Relaxed structures from a DFT study of these cases:
- a 2-atom Cu cluster on bare ZrN(100)
- a single Cu adatom on bare ZrN(100)
- a 3-atom Cu cluster on bare ZrN(100)
- a 4-atom Cu cluster on bare ZrN(100)
- a 5-atom Cu cluster on bare ZrN(100)
- a 6-atom Cu cluster on bare ZrN(100)

They can include metastable forms and reference structures, such as a clean host or a free molecule. Learned potentials proposed many of the starting structures, and made any amorphous part.

A clean slab (52 N and 52 Zr atoms), relaxed in r2SCAN+rVV10 with the first 52 atoms held:
104
Lattice="11.6696 0 0 0 11.6696 0 0 0 25.4" pbc="T T F"
N 0 0 2
Zr 2.244 0.449 2
N 4.488 0.898 2
Zr 6.732 1.347 2
N 8.977 1.795 2
Zr 11.221 2.244 2
N 1.795 2.693 2
Zr 4.04 3.142 2
N 6.284 3.591 2
Zr 8.528 4.04 2
N 10.772 4.488 2
Zr 1.347 4.937 2
N 3.591 5.386 2
Zr 5.835 5.835 2
N 8.079 6.284 2
Zr 10.323 6.732 2
N 0.898 7.181 2
Zr 3.142 7.63 2
N 5.386 8.079 2
Zr 7.63 8.528 2
N 9.874 8.977 2
Zr 0.449 9.425 2
N 2.693 9.874 2
Zr 4.937 10.323 2
N 7.181 10.772 2
Zr 9.425 11.221 2
Zr 0 0 4.289
N 2.244 0.449 4.289
Zr 4.488 0.898 4.289
N 6.732 1.347 4.289
Zr 8.977 1.795 4.289
N 11.221 2.244 4.289
Zr 1.795 2.693 4.289
N 4.04 3.142 4.289
Zr 6.284 3.591 4.289
N 8.528 4.04 4.289
Zr 10.772 4.488 4.289
N 1.347 4.937 4.289
Zr 3.591 5.386 4.289
N 5.835 5.835 4.289
Zr 8.079 6.284 4.289
N 10.323 6.732 4.289
Zr 0.898 7.181 4.289
N 3.142 7.63 4.289
Zr 5.386 8.079 4.289
N 7.63 8.528 4.289
Zr 9.874 8.977 4.289
N 0.449 9.425 4.289
Zr 2.693 9.874 4.289
N 4.937 10.323 4.289
Zr 7.181 10.772 4.289
N 9.425 11.221 4.289
N 0 0 6.607
Zr 2.244 0.449 6.581
N 4.488 0.898 6.607
Zr 6.732 1.347 6.581
N 8.977 1.795 6.607
Zr 11.221 2.244 6.581
N 1.795 2.693 6.607
Zr 4.04 3.142 6.581
N 6.284 3.591 6.607
Zr 8.528 4.04 6.581
N 10.772 4.488 6.607
Zr 1.347 4.937 6.581
N 3.591 5.386 6.607
Zr 5.835 5.835 6.581
N 8.079 6.284 6.607
Zr 10.323 6.732 6.581
N 0.898 7.181 6.607
Zr 3.142 7.63 6.581
N 5.386 8.079 6.607
Zr 7.63 8.528 6.581
N 9.874 8.977 6.607
Zr 0.449 9.425 6.581
N 2.693 9.874 6.607
Zr 4.937 10.323 6.581
N 7.181 10.772 6.607
Zr 9.425 11.221 6.581
Zr 0 0 8.778
Zr 4.488 0.898 8.778
Zr 8.977 1.795 8.778
Zr 1.795 2.693 8.778
Zr 6.284 3.591 8.778
Zr 10.772 4.488 8.778
Zr 3.591 5.386 8.778
Zr 8.079 6.284 8.778
Zr 0.898 7.181 8.778
Zr 5.386 8.079 8.778
Zr 9.874 8.977 8.778
Zr 2.693 9.874 8.778
Zr 7.181 10.772 8.778
N 2.244 0.449 8.922
N 6.732 1.347 8.922
N 11.221 2.244 8.922
N 4.04 3.142 8.922
N 8.528 4.04 8.922
N 1.347 4.937 8.922
N 5.835 5.835 8.922
N 10.323 6.732 8.922
N 3.142 7.63 8.922
N 7.63 8.528 8.922
N 0.449 9.425 8.922
N 4.937 10.323 8.922
N 9.425 11.221 8.922

A slab (1 Cu, 52 N and 52 Zr atoms), relaxed in r2SCAN+rVV10 with the first 52 atoms held:
105
Lattice="11.6696 0 0 0 11.6696 0 0 0 25.4" pbc="T T F"
N 0 0 2
Zr 2.244 0.449 2
N 4.488 0.898 2
Zr 6.732 1.346 2
N 8.977 1.795 2
Zr 11.221 2.244 2
N 1.795 2.693 2
Zr 4.04 3.142 2
N 6.284 3.591 2
Zr 8.528 4.04 2
N 10.772 4.488 2
Zr 1.346 4.937 2
N 3.591 5.386 2
Zr 5.835 5.835 2
N 8.079 6.284 2
Zr 10.323 6.732 2
N 0.898 7.181 2
Zr 3.142 7.63 2
N 5.386 8.079 2
Zr 7.63 8.528 2
N 9.874 8.977 2
Zr 0.449 9.425 2
N 2.693 9.874 2
Zr 4.937 10.323 2
N 7.181 10.772 2
Zr 9.425 11.221 2
Zr 0 0 4.289
N 2.244 0.449 4.289
Zr 4.488 0.898 4.289
N 6.732 1.346 4.289
Zr 8.977 1.795 4.289
N 11.221 2.244 4.289
Zr 1.795 2.693 4.289
N 4.04 3.142 4.289
Zr 6.284 3.591 4.289
N 8.528 4.04 4.289
Zr 10.772 4.488 4.289
N 1.346 4.937 4.289
Zr 3.591 5.386 4.289
N 5.835 5.835 4.289
Zr 8.079 6.284 4.289
N 10.323 6.732 4.289
Zr 0.898 7.181 4.289
N 3.142 7.63 4.289
Zr 5.386 8.079 4.289
N 7.63 8.528 4.289
Zr 9.874 8.977 4.289
N 0.449 9.425 4.289
Zr 2.693 9.874 4.289
N 4.937 10.323 4.289
Zr 7.181 10.772 4.289
N 9.425 11.221 4.289
Zr 2.251 0.45 6.583
N 4.492 0.898 6.643
Zr 6.731 1.34 6.571
N 8.973 1.795 6.637
Zr 11.218 2.24 6.583
N 1.798 2.692 6.609
Zr 4.046 3.135 6.58
N 6.284 3.587 6.634
Zr 8.525 4.034 6.58
N 10.769 4.486 6.608
Zr 1.345 4.935 6.583
N 3.592 5.381 6.607
Zr 5.837 5.832 6.581
N 8.078 6.282 6.607
Zr 10.322 6.733 6.583
N 0.897 7.181 6.603
Zr 3.142 7.629 6.582
N 5.385 8.084 6.611
Zr 7.627 8.534 6.584
N 9.872 8.98 6.61
Zr 0.449 9.426 6.582
N 2.698 9.875 6.61
Zr 4.944 10.334 6.578
N 7.181 10.775 6.645
Zr 9.415 11.223 6.579
N 11.666 11.668 6.609
N 6.74 1.375 8.741
Zr 8.986 1.793 8.842
Zr 1.794 2.693 8.781
Zr 6.283 3.6 8.832
Zr 10.772 4.489 8.779
Zr 3.588 5.386 8.778
Zr 8.08 6.286 8.779
Zr 0.897 7.18 8.776
Zr 5.383 8.075 8.78
Zr 9.877 8.976 8.781
Zr 2.692 9.87 8.78
Zr 0.003 11.668 8.779
N 2.25 0.447 8.925
Zr 4.479 0.895 8.861
N 11.218 2.242 8.925
N 4.03 3.148 8.891
N 8.532 4.047 8.897
N 1.348 4.937 8.925
N 5.833 5.832 8.923
N 10.323 6.73 8.925
N 3.14 7.631 8.924
N 7.628 8.533 8.927
N 0.447 9.423 8.924
N 4.926 10.305 8.872
Zr 7.181 10.759 8.871
N 9.44 11.213 8.882
Cu 6.682 1.171 10.761

A slab (1 Cu, 52 N and 52 Zr atoms), relaxed in r2SCAN+rVV10 with the first 52 atoms held:
105
Lattice="11.6696 0 0 0 11.6696 0 0 0 25.4" pbc="T T F"
N 0 0 2
Zr 2.244 0.449 2
N 4.488 0.898 2
Zr 6.732 1.346 2
N 8.977 1.795 2
Zr 11.221 2.244 2
N 1.795 2.693 2
Zr 4.04 3.142 2
N 6.284 3.591 2
Zr 8.528 4.04 2
N 10.772 4.488 2
Zr 1.346 4.937 2
N 3.591 5.386 2
Zr 5.835 5.835 2
N 8.079 6.284 2
Zr 10.323 6.732 2
N 0.898 7.181 2
Zr 3.142 7.63 2
N 5.386 8.079 2
Zr 7.63 8.528 2
N 9.874 8.977 2
Zr 0.449 9.425 2
N 2.693 9.874 2
Zr 4.937 10.323 2
N 7.181 10.772 2
Zr 9.425 11.221 2
Zr 0 0 4.289
N 2.244 0.449 4.289
Zr 4.488 0.898 4.289
N 6.732 1.346 4.289
Zr 8.977 1.795 4.289
N 11.221 2.244 4.289
Zr 1.795 2.693 4.289
N 4.04 3.142 4.289
Zr 6.284 3.591 4.289
N 8.528 4.04 4.289
Zr 10.772 4.488 4.289
N 1.346 4.937 4.289
Zr 3.591 5.386 4.289
N 5.835 5.835 4.289
Zr 8.079 6.284 4.289
N 10.323 6.732 4.289
Zr 0.898 7.181 4.289
N 3.142 7.63 4.289
Zr 5.386 8.079 4.289
N 7.63 8.528 4.289
Zr 9.874 8.977 4.289
N 0.449 9.425 4.289
Zr 2.693 9.874 4.289
N 4.937 10.323 4.289
Zr 7.181 10.772 4.289
N 9.425 11.221 4.289
Zr 2.24 0.439 6.579
N 4.484 0.896 6.61
Zr 6.732 1.345 6.582
N 8.979 1.792 6.609
Zr 11.224 2.24 6.583
N 1.796 2.689 6.61
Zr 4.039 3.142 6.582
N 6.284 3.591 6.603
Zr 8.529 4.039 6.583
N 10.772 4.491 6.609
Zr 1.345 4.942 6.582
N 3.589 5.391 6.609
Zr 5.836 5.836 6.583
N 8.083 6.286 6.609
Zr 10.328 6.739 6.58
N 0.897 7.185 6.64
Zr 3.133 7.636 6.579
N 5.382 8.079 6.61
Zr 7.633 8.53 6.582
N 9.878 8.977 6.637
Zr 0.451 9.427 6.569
N 2.69 9.874 6.643
Zr 4.932 10.321 6.583
N 7.184 10.772 6.609
Zr 9.433 11.217 6.58
N 0 11.666 6.641
N 0.438 9.421 8.734
Zr 4.489 0.9 8.78
Zr 8.975 1.795 8.78
Zr 1.797 2.695 8.779
Zr 6.284 3.591 8.776
Zr 10.771 4.487 8.78
Zr 3.593 5.386 8.779
Zr 8.079 6.282 8.779
Zr 5.388 8.078 8.78
Zr 9.866 8.977 8.843
Zr 7.179 10.773 8.779
Zr 0.001 0.008 8.854
N 2.253 0.463 8.882
N 6.735 1.348 8.925
N 11.222 2.24 8.925
N 4.041 3.14 8.924
N 8.527 4.041 8.925
N 1.347 4.941 8.925
N 5.834 5.834 8.925
N 10.317 6.722 8.891
Zr 0.899 7.174 8.851
N 3.155 7.622 8.883
N 7.633 8.528 8.924
Zr 2.702 9.875 8.861
N 4.933 10.323 8.925
N 9.415 11.227 8.89
Cu 0.518 9.452 10.757

A clean slab (52 N and 52 Zr atoms), relaxed in RPBE with the first 52 atoms held:
104
Lattice="11.6696 0 0 0 11.6696 0 0 0 25.4" pbc="T T F"
N 0 0 2
Zr 2.244 0.449 2
N 4.488 0.898 2
Zr 6.732 1.347 2
N 8.977 1.795 2
Zr 11.221 2.244 2
N 1.795 2.693 2
Zr 4.04 3.142 2
N 6.284 3.591 2
Zr 8.528 4.04 2
N 10.772 4.488 2
Zr 1.347 4.937 2
N 3.591 5.386 2
Zr 5.835 5.835 2
N 8.079 6.284 2
Zr 10.323 6.732 2
N 0.898 7.181 2
Zr 3.142 7.63 2
N 5.386 8.079 2
Zr 7.63 8.528 2
N 9.874 8.977 2
Zr 0.449 9.425 2
N 2.693 9.874 2
Zr 4.937 10.323 2
N 7.181 10.772 2
Zr 9.425 11.221 2
Zr 0 0 4.289
N 2.244 0.449 4.289
Zr 4.488 0.898 4.289
N 6.732 1.347 4.289
Zr 8.977 1.795 4.289
N 11.221 2.244 4.289
Zr 1.795 2.693 4.289
N 4.04 3.142 4.289
Zr 6.284 3.591 4.289
N 8.528 4.04 4.289
Zr 10.772 4.488 4.289
N 1.347 4.937 4.289
Zr 3.591 5.386 4.289
N 5.835 5.835 4.289
Zr 8.079 6.284 4.289
N 10.323 6.732 4.289
Zr 0.898 7.181 4.289
N 3.142 7.63 4.289
Zr 5.386 8.079 4.289
N 7.63 8.528 4.289
Zr 9.874 8.977 4.289
N 0.449 9.425 4.289
Zr 2.693 9.874 4.289
N 4.937 10.323 4.289
Zr 7.181 10.772 4.289
N 9.425 11.221 4.289
N 0 0 6.638
Zr 2.244 0.449 6.622
N 4.488 0.898 6.638
Zr 6.732 1.347 6.622
N 8.977 1.795 6.638
Zr 11.221 2.244 6.622
N 1.795 2.693 6.638
Zr 4.04 3.142 6.622
N 6.284 3.591 6.638
Zr 8.528 4.04 6.622
N 10.772 4.488 6.638
Zr 1.347 4.937 6.622
N 3.591 5.386 6.638
Zr 5.835 5.835 6.622
N 8.079 6.284 6.638
Zr 10.323 6.732 6.622
N 0.898 7.181 6.638
Zr 3.142 7.63 6.622
N 5.386 8.079 6.638
Zr 7.63 8.528 6.622
N 9.874 8.977 6.638
Zr 0.449 9.425 6.622
N 2.693 9.874 6.638
Zr 4.937 10.323 6.622
N 7.181 10.772 6.638
Zr 9.425 11.221 6.622
Zr 0 0 8.835
Zr 4.488 0.898 8.835
Zr 8.977 1.795 8.835
Zr 1.795 2.693 8.835
Zr 6.284 3.591 8.835
Zr 10.772 4.488 8.835
Zr 3.591 5.386 8.835
Zr 8.079 6.284 8.835
Zr 0.898 7.181 8.835
Zr 5.386 8.079 8.835
Zr 9.874 8.977 8.835
Zr 2.693 9.874 8.835
Zr 7.181 10.772 8.835
N 2.244 0.449 9.004
N 6.732 1.347 9.004
N 11.221 2.244 9.004
N 4.04 3.142 9.004
N 8.528 4.04 9.004
N 1.347 4.937 9.004
N 5.835 5.835 9.004
N 10.323 6.732 9.004
N 3.142 7.63 9.004
N 7.63 8.528 9.004
N 0.449 9.425 9.004
N 4.937 10.323 9.004
N 9.425 11.221 9.004

A slab (1 Cu, 52 N and 52 Zr atoms), relaxed in RPBE with the first 52 atoms held:
105
Lattice="11.6696 0 0 0 11.6696 0 0 0 25.4" pbc="T T F"
N 0 0 2
Zr 2.244 0.449 2
N 4.488 0.898 2
Zr 6.732 1.346 2
N 8.977 1.795 2
Zr 11.221 2.244 2
N 1.795 2.693 2
Zr 4.04 3.142 2
N 6.284 3.591 2
Zr 8.528 4.04 2
N 10.772 4.488 2
Zr 1.346 4.937 2
N 3.591 5.386 2
Zr 5.835 5.835 2
N 8.079 6.284 2
Zr 10.323 6.732 2
N 0.898 7.181 2
Zr 3.142 7.63 2
N 5.386 8.079 2
Zr 7.63 8.528 2
N 9.874 8.977 2
Zr 0.449 9.425 2
N 2.693 9.874 2
Zr 4.937 10.323 2
N 7.181 10.772 2
Zr 9.425 11.221 2
Zr 0 0 4.289
N 2.244 0.449 4.289
Zr 4.488 0.898 4.289
N 6.732 1.346 4.289
Zr 8.977 1.795 4.289
N 11.221 2.244 4.289
Zr 1.795 2.693 4.289
N 4.04 3.142 4.289
Zr 6.284 3.591 4.289
N 8.528 4.04 4.289
Zr 10.772 4.488 4.289
N 1.346 4.937 4.289
Zr 3.591 5.386 4.289
N 5.835 5.835 4.289
Zr 8.079 6.284 4.289
N 10.323 6.732 4.289
Zr 0.898 7.181 4.289
N 3.142 7.63 4.289
Zr 5.386 8.079 4.289
N 7.63 8.528 4.289
Zr 9.874 8.977 4.289
N 0.449 9.425 4.289
Zr 2.693 9.874 4.289
N 4.937 10.323 4.289
Zr 7.181 10.772 4.289
N 9.425 11.221 4.289
N -0.001 0 6.637
Zr 2.255 0.45 6.627
Zr 6.728 1.334 6.606
N 8.973 1.796 6.643
Zr 11.226 2.241 6.622
N 1.8 2.69 6.642
Zr 4.044 3.132 6.628
N 6.286 3.585 6.641
Zr 8.529 4.042 6.623
N 10.774 4.488 6.636
Zr 1.348 4.933 6.624
N 3.592 5.381 6.636
Zr 5.835 5.835 6.617
N 8.078 6.289 6.636
Zr 10.321 6.736 6.625
N 0.896 7.181 6.636
Zr 3.141 7.627 6.623
N 5.383 8.084 6.643
Zr 7.625 8.54 6.628
N 9.869 8.979 6.643
Zr 0.442 9.428 6.621
N 2.697 9.873 6.644
Zr 4.946 10.334 6.608
Zr 9.413 11.22 6.627
N 4.493 0.894 6.682
N 7.177 10.775 6.681
Zr 11.668 0.001 8.833
Zr 8.982 1.801 8.838
Zr 1.803 2.688 8.843
Zr 6.286 3.597 8.836
Zr 10.775 4.489 8.835
Zr 3.591 5.384 8.834
Zr 8.079 6.284 8.834
Zr 0.894 7.18 8.834
Zr 5.384 8.073 8.837
Zr 9.868 8.98 8.843
Zr 2.683 9.87 8.835
Zr 4.51 0.886 8.948
N 6.758 1.386 8.885
N 4.909 10.284 8.88
N 2.249 0.442 9.001
N 11.227 2.244 9.005
N 4.048 3.138 9.002
N 8.531 4.042 9.004
N 1.349 4.936 9.005
N 5.835 5.835 9.003
N 10.321 6.734 9.005
N 3.139 7.628 9.002
N 7.622 8.53 8.999
N 0.443 9.425 9.004
Zr 7.165 10.789 8.963
N 9.421 11.227 9
Cu 5.889 11.634 11.402

A clean slab (52 N and 52 Zr atoms), relaxed in PBEsol with the first 52 atoms held:
104
Lattice="11.6696 0 0 0 11.6696 0 0 0 25.4" pbc="T T F"
N 0 0 2
Zr 2.244 0.449 2
N 4.488 0.898 2
Zr 6.732 1.347 2
N 8.977 1.795 2
Zr 11.221 2.244 2
N 1.795 2.693 2
Zr 4.04 3.142 2
N 6.284 3.591 2
Zr 8.528 4.04 2
N 10.772 4.488 2
Zr 1.347 4.937 2
N 3.591 5.386 2
Zr 5.835 5.835 2
N 8.079 6.284 2
Zr 10.323 6.732 2
N 0.898 7.181 2
Zr 3.142 7.63 2
N 5.386 8.079 2
Zr 7.63 8.528 2
N 9.874 8.977 2
Zr 0.449 9.425 2
N 2.693 9.874 2
Zr 4.937 10.323 2
N 7.181 10.772 2
Zr 9.425 11.221 2
Zr 0 0 4.289
N 2.244 0.449 4.289
Zr 4.488 0.898 4.289
N 6.732 1.347 4.289
Zr 8.977 1.795 4.289
N 11.221 2.244 4.289
Zr 1.795 2.693 4.289
N 4.04 3.142 4.289
Zr 6.284 3.591 4.289
N 8.528 4.04 4.289
Zr 10.772 4.488 4.289
N 1.347 4.937 4.289
Zr 3.591 5.386 4.289
N 5.835 5.835 4.289
Zr 8.079 6.284 4.289
N 10.323 6.732 4.289
Zr 0.898 7.181 4.289
N 3.142 7.63 4.289
Zr 5.386 8.079 4.289
N 7.63 8.528 4.289
Zr 9.874 8.977 4.289
N 0.449 9.425 4.289
Zr 2.693 9.874 4.289
N 4.937 10.323 4.289
Zr 7.181 10.772 4.289
N 9.425 11.221 4.289
N 0 0 6.58
Zr 2.244 0.449 6.557
N 4.488 0.898 6.58
Zr 6.732 1.347 6.557
N 8.977 1.795 6.58
Zr 11.221 2.244 6.557
N 1.795 2.693 6.58
Zr 4.04 3.142 6.557
N 6.284 3.591 6.58
Zr 8.528 4.04 6.557
N 10.772 4.488 6.58
Zr 1.347 4.937 6.557
N 3.591 5.386 6.58
Zr 5.835 5.835 6.557
N 8.079 6.284 6.58
Zr 10.323 6.732 6.557
N 0.898 7.181 6.58
Zr 3.142 7.63 6.557
N 5.386 8.079 6.58
Zr 7.63 8.528 6.557
N 9.874 8.977 6.58
Zr 0.449 9.425 6.557
N 2.693 9.874 6.58
Zr 4.937 10.323 6.557
N 7.181 10.772 6.58
Zr 9.425 11.221 6.557
Zr 0 0 8.73
Zr 4.488 0.898 8.73
Zr 8.977 1.795 8.73
Zr 1.795 2.693 8.73
Zr 6.284 3.591 8.73
Zr 10.772 4.488 8.73
Zr 3.591 5.386 8.73
Zr 8.079 6.284 8.73
Zr 0.898 7.181 8.73
Zr 5.386 8.079 8.73
Zr 9.874 8.977 8.73
Zr 2.693 9.874 8.73
Zr 7.181 10.772 8.73
N 2.244 0.449 8.881
N 6.732 1.347 8.881
N 11.221 2.244 8.881
N 4.04 3.142 8.881
N 8.528 4.04 8.881
N 1.347 4.937 8.881
N 5.835 5.835 8.881
N 10.323 6.732 8.881
N 3.142 7.63 8.881
N 7.63 8.528 8.881
N 0.449 9.425 8.881
N 4.937 10.323 8.881
N 9.425 11.221 8.881

A slab (1 Cu, 52 N and 52 Zr atoms), relaxed in PBEsol with the first 52 atoms held:
105
Lattice="11.6696 0 0 0 11.6696 0 0 0 25.4" pbc="T T F"
N 0 0 2
Zr 2.244 0.449 2
N 4.488 0.898 2
Zr 6.732 1.346 2
N 8.977 1.795 2
Zr 11.221 2.244 2
N 1.795 2.693 2
Zr 4.04 3.142 2
N 6.284 3.591 2
Zr 8.528 4.04 2
N 10.772 4.488 2
Zr 1.346 4.937 2
N 3.591 5.386 2
Zr 5.835 5.835 2
N 8.079 6.284 2
Zr 10.323 6.732 2
N 0.898 7.181 2
Zr 3.142 7.63 2
N 5.386 8.079 2
Zr 7.63 8.528 2
N 9.874 8.977 2
Zr 0.449 9.425 2
N 2.693 9.874 2
Zr 4.937 10.323 2
N 7.181 10.772 2
Zr 9.425 11.221 2
Zr 0 0 4.289
N 2.244 0.449 4.289
Zr 4.488 0.898 4.289
N 6.732 1.346 4.289
Zr 8.977 1.795 4.289
N 11.221 2.244 4.289
Zr 1.795 2.693 4.289
N 4.04 3.142 4.289
Zr 6.284 3.591 4.289
N 8.528 4.04 4.289
Zr 10.772 4.488 4.289
N 1.346 4.937 4.289
Zr 3.591 5.386 4.289
N 5.835 5.835 4.289
Zr 8.079 6.284 4.289
N 10.323 6.732 4.289
Zr 0.898 7.181 4.289
N 3.142 7.63 4.289
Zr 5.386 8.079 4.289
N 7.63 8.528 4.289
Zr 9.874 8.977 4.289
N 0.449 9.425 4.289
Zr 2.693 9.874 4.289
N 4.937 10.323 4.289
Zr 7.181 10.772 4.289
N 9.425 11.221 4.289
N 11.667 -0.001 6.582
Zr 2.25 0.45 6.558
N 4.491 0.898 6.609
Zr 6.731 1.34 6.553
N 8.974 1.795 6.605
Zr 11.218 2.241 6.558
N 1.797 2.692 6.583
Zr 4.045 3.136 6.558
N 6.284 3.588 6.602
Zr 8.526 4.035 6.558
N 10.77 4.486 6.582
Zr 1.345 4.936 6.558
N 3.592 5.382 6.581
Zr 5.836 5.832 6.556
N 8.079 6.283 6.581
Zr 10.322 6.733 6.558
N 0.897 7.181 6.577
Zr 3.142 7.629 6.557
N 5.385 8.082 6.584
Zr 7.627 8.533 6.559
N 9.873 8.979 6.583
Zr 0.449 9.426 6.557
N 2.697 9.875 6.583
Zr 4.943 10.333 6.558
N 7.181 10.774 6.611
Zr 9.416 11.223 6.558
N 6.741 1.376 8.726
Zr 1.794 2.694 8.735
Zr 10.771 4.49 8.733
Zr 3.588 5.386 8.732
Zr 8.08 6.286 8.732
Zr 0.897 7.18 8.73
Zr 5.383 8.076 8.734
Zr 9.877 8.977 8.735
Zr 2.692 9.87 8.733
Zr 0.003 11.667 8.732
Zr 4.476 0.894 8.801
Zr 8.988 1.794 8.785
Zr 6.283 3.602 8.777
N 4.926 10.305 8.847
Zr 7.182 10.755 8.808
N 2.246 0.447 8.881
N 11.221 2.243 8.881
N 4.03 3.149 8.86
N 8.532 4.048 8.865
N 1.347 4.938 8.88
N 5.833 5.835 8.879
N 10.324 6.73 8.88
N 3.139 7.63 8.879
N 7.629 8.529 8.883
N 0.447 9.423 8.879
N 9.44 11.213 8.855
Cu 6.679 1.168 10.699

A slab (2 Cu, 52 N and 52 Zr atoms), relaxed in r2SCAN+rVV10 with the first 52 atoms held:
106
Lattice="11.6696 0 0 0 11.6696 0 0 0 25.4" pbc="T T F"
N 0 0 2
Zr 2.244 0.449 2
N 4.488 0.898 2
Zr 6.732 1.346 2
N 8.977 1.795 2
Zr 11.221 2.244 2
N 1.795 2.693 2
Zr 4.04 3.142 2
N 6.284 3.591 2
Zr 8.528 4.04 2
N 10.772 4.488 2
Zr 1.346 4.937 2
N 3.591 5.386 2
Zr 5.835 5.835 2
N 8.079 6.284 2
Zr 10.323 6.732 2
N 0.898 7.181 2
Zr 3.142 7.63 2
N 5.386 8.079 2
Zr 7.63 8.528 2
N 9.874 8.977 2
Zr 0.449 9.425 2
N 2.693 9.874 2
Zr 4.937 10.323 2
N 7.181 10.772 2
Zr 9.425 11.221 2
Zr 0 0 4.289
N 2.244 0.449 4.289
Zr 4.488 0.898 4.289
N 6.732 1.346 4.289
Zr 8.977 1.795 4.289
N 11.221 2.244 4.289
Zr 1.795 2.693 4.289
N 4.04 3.142 4.289
Zr 6.284 3.591 4.289
N 8.528 4.04 4.289
Zr 10.772 4.488 4.289
N 1.346 4.937 4.289
Zr 3.591 5.386 4.289
N 5.835 5.835 4.289
Zr 8.079 6.284 4.289
N 10.323 6.732 4.289
Zr 0.898 7.181 4.289
N 3.142 7.63 4.289
Zr 5.386 8.079 4.289
N 7.63 8.528 4.289
Zr 9.874 8.977 4.289
N 0.449 9.425 4.289
Zr 2.693 9.874 4.289
N 4.937 10.323 4.289
Zr 7.181 10.772 4.289
N 9.425 11.221 4.289
N -0.001 -0.001 6.604
Zr 2.244 0.449 6.575
N 4.489 0.899 6.604
Zr 6.737 1.345 6.578
N 8.978 1.798 6.603
Zr 11.219 2.244 6.573
N 1.791 2.697 6.633
Zr 4.037 3.144 6.577
N 6.286 3.59 6.601
Zr 8.531 4.039 6.575
N 10.778 4.488 6.634
Zr 1.354 4.95 6.606
N 3.592 5.382 6.628
Zr 5.828 5.835 6.573
N 8.079 6.284 6.601
Zr 10.33 6.733 6.573
N 0.896 7.185 6.628
Zr 3.134 7.617 6.606
N 5.38 8.079 6.634
Zr 7.627 8.528 6.575
N 9.872 8.977 6.601
Zr 0.452 9.423 6.577
N 2.697 9.87 6.633
Zr 4.939 10.324 6.573
N 7.179 10.77 6.603
Zr 9.421 11.222 6.578
Zr 4.5 0.905 8.775
Zr 8.974 1.788 8.777
Zr 1.8 2.654 8.813
Zr 6.307 3.578 8.773
Zr 10.738 4.485 8.813
N 1.308 4.878 8.841
Zr 8.079 6.284 8.772
N 3.181 7.689 8.841
Zr 5.42 8.083 8.813
Zr 9.851 8.989 8.773
Zr 2.688 9.914 8.813
Zr 7.184 10.779 8.777
Zr 11.658 11.662 8.775
N 2.244 0.449 8.932
N 6.737 1.339 8.925
N 11.215 2.243 8.902
N 4.057 3.13 8.898
N 8.532 4.035 8.927
Zr 3.67 5.327 8.851
N 5.85 5.826 8.897
N 10.308 6.741 8.897
Zr 0.818 7.24 8.851
N 7.626 8.532 8.927
N 0.431 9.437 8.898
N 4.943 10.325 8.901
N 9.421 11.229 8.925
Cu 1.605 5.323 10.705
Cu 2.884 7.245 10.705

A slab (2 Cu, 52 N and 52 Zr atoms), relaxed in RPBE with the first 52 atoms held:
106
Lattice="11.6696 0 0 0 11.6696 0 0 0 25.4" pbc="T T F"
N 0 0 2
Zr 2.244 0.449 2
N 4.488 0.898 2
Zr 6.732 1.346 2
N 8.977 1.795 2
Zr 11.221 2.244 2
N 1.795 2.693 2
Zr 4.04 3.142 2
N 6.284 3.591 2
Zr 8.528 4.04 2
N 10.772 4.488 2
Zr 1.346 4.937 2
N 3.591 5.386 2
Zr 5.835 5.835 2
N 8.079 6.284 2
Zr 10.323 6.732 2
N 0.898 7.181 2
Zr 3.142 7.63 2
N 5.386 8.079 2
Zr 7.63 8.528 2
N 9.874 8.977 2
Zr 0.449 9.425 2
N 2.693 9.874 2
Zr 4.937 10.323 2
N 7.181 10.772 2
Zr 9.425 11.221 2
Zr 0 0 4.289
N 2.244 0.449 4.289
Zr 4.488 0.898 4.289
N 6.732 1.346 4.289
Zr 8.977 1.795 4.289
N 11.221 2.244 4.289
Zr 1.795 2.693 4.289
N 4.04 3.142 4.289
Zr 6.284 3.591 4.289
N 8.528 4.04 4.289
Zr 10.772 4.488 4.289
N 1.346 4.937 4.289
Zr 3.591 5.386 4.289
N 5.835 5.835 4.289
Zr 8.079 6.284 4.289
N 10.323 6.732 4.289
Zr 0.898 7.181 4.289
N 3.142 7.63 4.289
Zr 5.386 8.079 4.289
N 7.63 8.528 4.289
Zr 9.874 8.977 4.289
N 0.449 9.425 4.289
Zr 2.693 9.874 4.289
N 4.937 10.323 4.289
Zr 7.181 10.772 4.289
N 9.425 11.221 4.289
N -0.001 -0.001 6.633
Zr 2.244 0.449 6.616
N 4.489 0.899 6.633
Zr 6.736 1.346 6.618
N 8.978 1.797 6.633
Zr 11.22 2.244 6.613
Zr 4.036 3.145 6.619
N 6.285 3.591 6.63
Zr 8.529 4.04 6.616
Zr 1.353 4.947 6.646
Zr 5.828 5.835 6.615
N 8.079 6.284 6.63
Zr 10.33 6.732 6.614
Zr 3.136 7.62 6.646
Zr 7.628 8.527 6.616
N 9.873 8.976 6.631
Zr 0.452 9.422 6.619
Zr 4.938 10.324 6.613
N 7.18 10.771 6.633
Zr 9.422 11.221 6.618
N 1.792 2.696 6.66
N 10.777 4.488 6.662
N 3.591 5.384 6.659
N 0.897 7.183 6.659
N 5.381 8.079 6.662
N 2.697 9.871 6.66
Zr 4.5 0.905 8.831
Zr 8.973 1.788 8.833
Zr 6.303 3.581 8.83
Zr 8.079 6.284 8.828
Zr 9.855 8.986 8.83
Zr 7.185 10.779 8.833
Zr 11.658 11.662 8.831
Zr 1.799 2.654 8.864
Zr 10.737 4.482 8.864
N 1.315 4.889 8.939
Zr 3.653 5.34 8.906
Zr 0.835 7.227 8.906
N 3.174 7.679 8.94
Zr 5.421 8.085 8.864
Zr 2.69 9.914 8.864
N 2.244 0.449 9.015
N 6.736 1.341 9.004
N 11.214 2.24 8.983
N 4.053 3.133 8.982
N 8.529 4.035 9.008
N 5.847 5.829 8.98
N 10.311 6.739 8.98
N 7.628 8.532 9.008
N 0.435 9.435 8.982
N 4.944 10.327 8.983
N 9.422 11.227 9.004
Cu 1.59 5.299 10.891
Cu 2.899 7.266 10.891
